Relaxed crystal structures

AlPO4 (C2/c), relaxed in r2SCAN:
{"group": "C2/c", "cell": {"a": 13.804, "b": 12.785, "c": 18.652, "beta": 90.05}, "sites": [["Al", "8f", 0.1115, 0.0385, 0.3343], ["Al", "8f", 0.1163, 0.2272, 0.0613], ["Al", "8f", 0.229, 0.0954, 0.5508], ["P", "8f", 0.1122, 0.2305, 0.4381], ["P", "8f", 0.1164, 0.0342, 0.1657], ["P", "8f", 0.2292, 0.097, 0.9455], ["O", "8f", 0.0054, 0.2578, 0.4457], ["O", "8f", 0.0098, 0.0037, 0.1569], ["O", "8f", 0.1284, 0.1618, 0.372], ["O", "8f", 0.1348, 0.1412, 0.1321], ["O", "8f", 0.1435, 0.0401, 0.2447], ["O", "8f", 0.145, 0.1728, 0.5058], ["O", "8f", 0.1553, 0.1683, 0.9823], ["O", "8f", 0.169, 0.3315, 0.4289], ["O", "8f", 0.1787, 0.0489, 0.6298], ["O", "8f", 0.1833, 0.0518, 0.8781], ["O", "8f", 0.1815, 0.3408, 0.0762], ["O", "8f", 0.2394, 0.4905, 0.0037]]}

ScAlO3 (Pnma), relaxed in PBEsol:
{"group": "Pnma", "cell": {"a": 5.22, "b": 7.209, "c": 4.918}, "sites": [["Sc", "4c", 0.0704, 0.25, 0.9775], ["Al", "4b", 0, 0, 0.5], ["O", "4c", 0.4542, 0.25, 0.123], ["O", "8d", 0.3057, 0.0627, 0.6908]]}
